Relaxed structures from a DFT study of the In vacancy at the perfect screw dislocation in InP (F-43m)

They can include metastable forms and reference structures, such as a clean host or a free molecule. Learned potentials proposed many of the starting structures, and made any amorphous part.

The defect in the dipole's cell (In287P288, charge -3), relaxed in r2SCAN:
575
Lattice="22.1075 -20.4519 2.0873 21.4886 20.4519 -2.0897 0 0 16.707" pbc="T T T"
In 31.329 10.65 -0.999
P 14.397 9.715 -0.797
In 14.389 7.154 -0.709
In 28.968 7.215 -0.709
P 28.924 9.794 -0.749
P 21.657 9.803 -0.557
In 16.804 10.585 -0.634
In 24.072 10.671 -0.587
P 16.797 13.144 -0.605
In 26.469 14.113 -0.618
P 19.266 6.372 -0.536
P 26.538 6.414 -0.549
In 21.676 7.243 -0.5
P 24.055 13.232 -0.527
In 19.203 14.019 -0.506
In 19.298 3.815 -0.377
P 19.168 16.573 -0.353
P 24.247 3.02 -0.283
In 26.704 3.864 -0.322
In 21.569 17.457 -0.318
In 42.33 0.414 0.025
In 24.267 0.476 0.008
P 21.451 20.002 -0.024
In 5.93 0.496 0.105
P 26.77 -3.782 0.42
In 14.707 -3.074 0.417
P 5.894 3.047 0.411
In 37.423 3.744 0.376
In 29.19 -2.926 0.515
P 35.05 2.818 0.488
In 8.293 3.92 0.675
P 12.356 -4.025 0.815
P 8.303 6.478 0.773
P 31.623 -7.224 0.856
In 12.293 -6.545 0.853
In 32.546 7.236 0.981
P 10.746 9.785 1.01
P 32.556 9.805 1.049
In 10.741 7.216 1.113
P 9.844 -7.242 1.212
In 34.012 -6.359 1.227
In 13.169 10.593 1.243
P 33.946 -3.757 1.325
P 13.245 2.901 1.347
In 27.716 10.706 1.346
P 15.626 6.338 1.414
P 30.171 6.36 1.366
P 27.706 13.273 1.432
P 11.145 -0.596 1.523
In 18.036 7.199 1.533
In 25.323 7.273 1.538
P 18.026 9.76 1.469
P 25.298 9.837 1.486
In 20.437 10.63 1.532
In 15.573 14.009 1.462
In 36.391 -3.014 1.623
In 7.348 -2.864 1.581
In 15.645 3.773 1.569
P 22.902 6.411 1.592
P 20.421 13.189 1.579
In 22.832 14.062 1.58
P 4.941 -3.78 1.658
P 20.536 2.972 1.736
In 22.939 3.853 1.744
P 22.791 16.616 1.747
P 28.016 3.075 1.78
In 13.474 0.383 1.935
P 36.146 -0.481 1.964
P 18.263 -0.469 2.07
P 25.509 -0.376 2.128
P 7.178 -0.34 2.129
In 20.641 0.426 2.052
In 38.603 0.383 2.082
In 2.338 0.455 2.096
In 27.908 0.552 2.107
In 30.539 3.904 2.312
P 20.779 -17.489 2.393
In 23.185 -16.607 2.404
P 23.146 -3.817 2.406
In 18.302 -3.016 2.384
P 15.913 -3.904 2.519
In 25.548 -2.921 2.473
P 38.594 2.92 2.475
In 33.421 3.709 2.51
In 4.7 3.872 2.518
P 23.168 -14.049 2.56
In 18.313 -13.264 2.601
In 25.577 -13.181 2.642
In 20.736 -9.821 2.616
P 20.745 -7.26 2.566
In 23.148 -6.375 2.575
P 15.912 -14.144 2.714
P 18.332 -10.702 2.673
P 25.578 -10.617 2.671
P 27.988 -7.182 2.727
In 15.904 -6.453 2.666
P 30.411 -3.791 2.721
In 27.984 -9.742 2.813
In 11.062 -2.972 2.784
P 9.552 3.195 2.784
In 13.487 -9.849 2.9
P 13.501 -7.297 2.947
In 30.412 -6.362 2.909
In 9.422 0.65 2.96
P 33.772 6.314 2.984
P 11.986 6.37 3.245
In 31.336 10.705 3.174
P 35.275 -7.298 3.29
In 8.639 -6.3 3.345
In 12.002 3.797 3.357
In 28.964 7.315 3.431
P 14.386 9.769 3.375
P 28.915 9.877 3.421
P 8.665 -3.728 3.545
In 32.748 -3.03 3.52
In 14.4 7.201 3.467
In 16.802 10.609 3.539
P 19.264 6.366 3.639
P 26.538 6.428 3.611
P 21.661 9.799 3.618
In 24.075 10.67 3.584
P 16.789 13.171 3.562
P 24.061 13.229 3.647
In 26.475 14.11 3.553
P 37.655 -3.887 3.677
P 16.892 2.931 3.702
In 21.672 7.238 3.669
In 19.201 14.036 3.668
In 40.058 -3.016 3.826
In 3.71 -2.948 3.794
P 24.143 3.01 3.85
In 19.294 3.806 3.795
In 26.564 3.856 3.754
P 19.165 16.592 3.82
P 31.139 0.667 3.949
In 21.574 17.47 3.859
P 14.594 -0.508 4.089
P 39.948 -0.47 4.087
In 16.98 0.389 4.093
P 21.456 20.018 4.146
P 3.521 -0.413 4.156
P 21.843 -0.434 4.166
P 29.203 -0.371 4.213
In 5.906 0.449 4.248
In 35.014 0.448 4.17
In 42.346 0.413 4.16
In 24.224 0.467 4.158
P 24.399 -17.449 4.477
In 19.524 -16.662 4.505
P 19.515 -3.868 4.487
In 21.909 -2.98 4.467
In 19.521 -6.422 4.648
P 26.766 -3.771 4.615
In 14.645 -3.041 4.575
P 5.943 3.02 4.577
P 34.771 2.959 4.634
In 37.242 3.764 4.562
P 19.534 -14.102 4.674
P 26.789 -14.019 4.736
In 21.943 -13.222 4.656
P 21.951 -10.659 4.707
P 17.124 -7.301 4.745
P 24.365 -7.218 4.684
In 29.185 -2.925 4.746
P 32.67 -0.615 4.716
In 14.664 -13.284 4.839
In 17.111 -9.856 4.773
In 24.36 -9.782 4.75
In 26.773 -6.337 4.79
In 29.194 -13.152 4.93
P 14.712 -10.723 4.942
P 29.198 -10.598 4.921
In 8.337 3.964 4.882
P 31.631 -7.255 5.043
In 12.245 -6.325 5.011
P 12.215 -3.749 4.958
P 8.312 6.505 4.961
In 32.508 7.234 5.086
In 31.629 -9.817 5.153
In 30.091 3.721 5.21
P 10.753 9.781 5.196
P 32.541 9.803 5.217
In 10.76 7.21 5.302
P 9.845 -7.179 5.393
In 34.076 -6.543 5.39
P 34.118 -4.017 5.467
P 13.246 2.86 5.502
P 30.122 6.391 5.492
In 13.172 10.59 5.459
In 27.698 10.737 5.525
P 15.626 6.329 5.579
P 18.027 9.762 5.635
P 27.699 13.293 5.62
In 15.576 14.003 5.649
In 15.626 3.758 5.742
In 18.031 7.199 5.706
In 25.306 7.27 5.689
P 25.291 9.837 5.663
In 20.439 10.634 5.703
P 20.428 13.195 5.747
P 4.961 -3.79 5.83
In 36.468 -3.035 5.778
In 7.383 -2.901 5.757
In 9.516 0.498 5.791
P 22.888 6.41 5.769
In 22.842 14.074 5.751
P 20.513 2.968 5.918
P 27.687 3.024 5.892
In 22.914 3.853 5.92
P 22.817 16.631 5.914
P 36.439 -0.488 6.076
In 13.319 0.295 6.131
P 18.208 -0.47 6.213
In 20.591 0.418 6.208
In 38.8 0.406 6.215
In 27.806 0.502 6.197
P 7.156 -0.393 6.275
P 25.415 -0.411 6.273
In 2.374 0.446 6.296
In 18.263 -3.016 6.543
P 20.772 -17.494 6.559
In 23.179 -16.616 6.58
P 23.114 -3.837 6.588
P 38.586 2.936 6.586
P 23.167 -14.058 6.736
P 20.728 -7.269 6.747
P 15.873 -3.897 6.668
In 25.509 -2.942 6.657
In 4.724 3.854 6.666
In 18.3 -13.269 6.778
In 25.579 -13.19 6.824
P 25.574 -10.63 6.85
In 20.724 -9.829 6.795
In 15.885 -6.446 6.827
In 23.132 -6.392 6.755
P 15.891 -14.132 6.895
P 18.319 -10.706 6.853
P 27.982 -7.215 6.905
P 30.42 -3.838 6.904
P 9.537 2.937 6.908
In 33.637 3.774 6.934
In 13.468 -9.837 7.031
In 27.986 -9.774 6.996
P 13.474 -7.28 7.045
P 32.917 -0.641 7.045
In 30.402 -6.393 7.089
P 33.74 6.347 7.127
In 11.088 -2.895 7.213
P 11.243 -0.391 7.308
In 31.32 10.685 7.344
P 11.973 6.29 7.421
P 35.273 -7.301 7.541
In 8.634 -6.28 7.542
In 32.841 -3.14 7.475
P 31.24 2.986 7.465
In 11.94 3.689 7.495
In 28.915 7.324 7.534
In 14.385 7.139 7.641
P 14.399 9.705 7.551
P 28.895 9.879 7.59
In 16.804 10.583 7.715
P 16.8 13.146 7.736
In 26.474 14.137 7.738
P 8.659 -3.725 7.769
P 19.257 6.367 7.817
P 26.507 6.438 7.783
In 21.665 7.241 7.849
P 21.655 9.803 7.796
In 24.069 10.68 7.758
P 24.059 13.242 7.827
In 19.207 14.023 7.842
P 37.658 -3.89 7.878
P 16.878 2.916 7.884
In 40.06 -3.016 8.012
In 3.744 -2.933 7.971
P 24.092 3.004 8.047
In 19.268 3.806 7.976
In 26.493 3.878 7.954
P 19.181 16.58 7.989
In 21.586 17.462 8.025
In 35.109 0.352 8.124
P 14.672 -0.521 8.293
P 39.958 -0.469 8.302
P 3.652 -0.39 8.331
P 21.783 -0.437 8.342
P 28.916 -0.423 8.343
In 17.013 0.367 8.3
In 42.352 0.416 8.346
In 24.174 0.459 8.316
P 21.488 20.012 8.297
In 6.089 0.476 8.476
In 31.24 0.603 8.507
P 24.414 -17.453 8.646
In 21.871 -2.983 8.638
In 19.516 -16.645 8.655
P 19.476 -3.866 8.657
In 37.37 3.752 8.744
P 19.539 -14.093 8.845
In 21.947 -13.223 8.829
In 19.496 -6.421 8.822
P 26.749 -3.809 8.782
In 14.654 -3.04 8.767
P 5.933 3.023 8.76
P 26.803 -14.033 8.912
P 21.948 -10.664 8.881
In 17.09 -9.852 8.947
In 24.356 -9.793 8.927
P 17.093 -7.293 8.92
P 24.355 -7.235 8.859
In 29.158 -2.922 8.892
P 34.964 2.848 8.884
In 14.659 -13.264 9.006
In 26.761 -6.361 8.962
In 8.37 3.781 9.006
In 29.214 -13.174 9.139
P 14.678 -10.698 9.107
P 29.21 -10.611 9.111
P 8.335 6.371 9.132
P 31.634 -7.242 9.227
In 12.285 -6.454 9.188
P 12.3 -3.945 9.203
In 31.64 -9.812 9.338
In 32.546 7.239 9.268
P 10.751 9.748 9.368
P 32.546 9.801 9.39
In 10.754 7.172 9.461
P 9.847 -7.212 9.568
In 34.036 -6.404 9.589
In 30.125 3.976 9.58
P 30.11 6.51 9.62
In 13.173 10.561 9.601
P 34.013 -3.819 9.684
P 13.206 2.827 9.7
In 27.687 10.714 9.704
P 15.612 6.305 9.768
P 18.018 9.746 9.822
P 25.276 9.838 9.841
P 27.682 13.268 9.797
In 15.582 13.986 9.815
In 15.595 3.727 9.922
P 22.878 6.402 9.95
In 18.019 7.179 9.889
In 25.288 7.279 9.866
In 20.429 10.622 9.886
P 20.412 13.184 9.933
In 22.824 14.06 9.933
P 4.981 -3.759 10.024
In 36.442 -3.035 9.965
In 7.413 -2.838 9.971
P 27.748 3.03 10.023
P 20.487 2.96 10.105
In 22.883 3.845 10.118
P 22.782 16.616 10.103
P 10.993 -0.768 10.198
P 36.285 -0.489 10.264
In 13.278 0.26 10.284
P 18.188 -0.474 10.45
P 25.356 -0.412 10.45
In 2.392 0.446 10.419
In 20.574 0.413 10.418
In 38.709 0.391 10.395
In 27.727 0.477 10.392
P 7.273 -0.325 10.581
P 20.778 -17.486 10.709
In 23.191 -16.61 10.743
P 23.103 -3.839 10.749
In 18.267 -3.019 10.741
In 25.499 -2.948 10.811
P 38.647 2.929 10.785
P 23.172 -14.053 10.909
In 18.307 -13.264 10.95
P 20.723 -7.27 10.913
In 23.125 -6.392 10.923
P 15.876 -3.892 10.874
In 4.731 3.858 10.861
In 25.585 -13.192 10.991
P 18.317 -10.703 11.019
P 25.584 -10.627 11.023
In 20.722 -9.828 10.965
In 15.883 -6.44 11.023
P 15.9 -14.136 11.051
P 28 -7.191 11.078
P 30.461 -3.768 11.072
In 33.778 3.789 11.094
In 13.478 -9.842 11.238
In 27.993 -9.753 11.166
P 9.549 3.083 11.21
P 13.48 -7.293 11.278
In 30.42 -6.343 11.264
P 33.779 6.353 11.302
In 11.074 -2.961 11.361
In 31.305 0.616 11.425
In 31.333 10.662 11.528
P 11.985 6.327 11.61
P 35.287 -7.333 11.656
In 8.618 -6.328 11.708
In 9.546 0.555 11.69
P 31.35 3.15 11.663
In 11.982 3.744 11.705
P 14.383 9.745 11.739
In 32.848 -3.045 11.843
In 14.392 7.174 11.821
In 28.911 7.307 11.756
P 28.904 9.86 11.766
In 16.797 10.593 11.895
In 24.062 10.656 11.947
P 16.783 13.156 11.925
In 26.456 14.088 11.918
P 37.681 -3.909 12.028
P 8.644 -3.783 11.959
P 19.25 6.346 12
P 26.504 6.443 11.956
In 21.661 7.222 12.036
P 21.648 9.784 11.977
P 24.042 13.215 12.006
In 19.193 14.028 12.025
In 3.707 -2.953 12.143
P 16.858 2.902 12.07
In 26.537 3.89 12.099
In 40.078 -3.02 12.176
P 24.135 3.009 12.214
In 19.266 3.784 12.177
P 19.149 16.586 12.186
In 21.556 17.468 12.214
P 39.996 -0.47 12.428
P 14.466 -0.51 12.545
P 3.507 -0.417 12.522
P 21.815 -0.442 12.52
P 29.085 -0.329 12.475
In 16.887 0.357 12.489
In 35.31 0.393 12.49
In 42.388 0.418 12.49
In 24.186 0.466 12.514
P 21.417 20.015 12.512
In 5.896 0.439 12.613
P 24.424 -17.455 12.81
In 19.567 -16.649 12.829
P 19.505 -3.874 12.836
In 21.896 -2.987 12.818
P 26.751 -3.781 12.94
P 33.008 -0.628 12.932
In 37.451 3.789 12.933
P 19.544 -14.092 13.018
In 21.951 -13.215 13.002
P 24.36 -7.22 13.027
In 19.515 -6.426 13
In 14.655 -3.033 12.963
In 29.144 -2.86 13.016
P 5.932 3.012 12.952
P 26.8 -14.031 13.085
P 21.951 -10.655 13.053
In 17.11 -9.857 13.124
In 24.36 -9.781 13.094
P 17.116 -7.303 13.093
In 26.767 -6.34 13.126
P 35.064 2.891 13.07
In 14.703 -13.275 13.181
In 8.326 3.957 13.245
In 29.215 -13.192 13.263
P 14.707 -10.721 13.284
P 29.204 -10.628 13.267
P 8.306 6.497 13.324
P 31.632 -7.266 13.391
In 12.252 -6.434 13.396
P 12.265 -3.88 13.408
In 31.628 -9.83 13.498
In 32.565 7.215 13.468
P 10.749 9.778 13.546
In 10.753 7.208 13.643
P 32.554 9.78 13.572
P 9.834 -7.231 13.747
In 34.079 -6.579 13.751
P 34.139 -4.059 13.823
In 30.169 3.908 13.838
P 30.134 6.459 13.81
In 13.168 10.584 13.817
P 13.198 2.816 13.918
P 15.609 6.301 13.942
In 27.705 10.673 13.902
P 18.017 9.746 13.994
P 25.286 9.819 14.025
P 27.682 13.236 13.978
In 15.572 13.988 14.016
In 36.495 -3.092 14.138
In 7.341 -2.941 14.104
In 15.6 3.727 14.11
P 22.899 6.398 14.133
In 18.018 7.181 14.065
In 25.315 7.257 14.073
In 20.428 10.622 14.06
P 20.415 13.183 14.104
In 22.826 14.062 14.108
P 4.922 -3.81 14.199
P 27.767 3.057 14.195
P 20.552 2.969 14.287
In 22.97 3.843 14.32
P 22.784 16.618 14.273
P 36.574 -0.552 14.464
In 27.789 0.519 14.502
In 9.377 0.585 14.521
P 18.236 -0.479 14.56
P 25.424 -0.401 14.621
In 20.618 0.42 14.58
In 38.904 0.4 14.588
In 2.325 0.453 14.64
P 7.046 -0.437 14.702
In 13.329 0.305 14.709
P 20.807 -17.488 14.888
In 23.207 -16.608 14.91
P 23.129 -3.826 14.934
In 18.293 -3.021 14.91
P 15.906 -3.915 15.029
In 25.528 -2.94 14.993
P 38.708 2.928 14.963
In 4.699 3.877 15.018
P 23.176 -14.05 15.081
In 18.331 -13.248 15.13
In 20.737 -9.817 15.145
P 20.74 -7.26 15.095
In 23.143 -6.382 15.102
P 15.926 -14.111 15.247
In 25.584 -13.179 15.162
P 18.333 -10.691 15.203
P 25.577 -10.619 15.195
P 27.981 -7.203 15.242
In 15.902 -6.465 15.19
P 30.398 -3.811 15.196
P 32.993 -0.637 15.171
In 33.775 3.752 15.237
In 27.988 -9.763 15.327
In 13.491 -9.88 15.403
P 13.503 -7.334 15.425
In 30.398 -6.372 15.419
P 9.509 3.034 15.358
P 33.772 6.333 15.508
In 11.045 -3.135 15.558
In 32.814 -3.143 15.77
P 11.966 6.333 15.784
P 35.266 -7.306 15.912
In 8.611 -6.356 15.888
In 31.06 0.799 15.949
In 11.933 3.758 15.881
P 11.138 -0.605 15.963
P 31.37 3.233 15.957
P 8.604 -3.8 16.117
P 16.901 2.928 16.239
P 37.643 -3.908 16.268
In 3.7 -2.938 16.321
In 40.042 -3.022 16.383
In 35.2 0.381 16.414
In 17.1 0.393 16.644
P 14.766 -0.543 16.684
P 39.939 -0.48 16.723
P 3.539 -0.399 16.697
P 21.866 -0.42 16.698
P 28.99 -0.391 16.689
P 24.396 -17.446 17.002
In 19.605 -16.632 17.011
P 19.519 -3.862 17.015
In 21.915 -2.969 17
P 19.56 -14.081 17.2
In 21.964 -13.208 17.179
P 21.961 -10.649 17.233
P 24.368 -7.216 17.209
In 19.523 -6.418 17.179
P 26.79 -14.012 17.262
In 17.11 -9.856 17.307
In 24.367 -9.776 17.276
P 17.122 -7.298 17.276
In 26.775 -6.342 17.306
In 14.685 -13.272 17.376
In 29.189 -13.127 17.469
P 14.702 -10.709 17.481
P 29.201 -10.574 17.453
In 31.637 -9.794 17.678
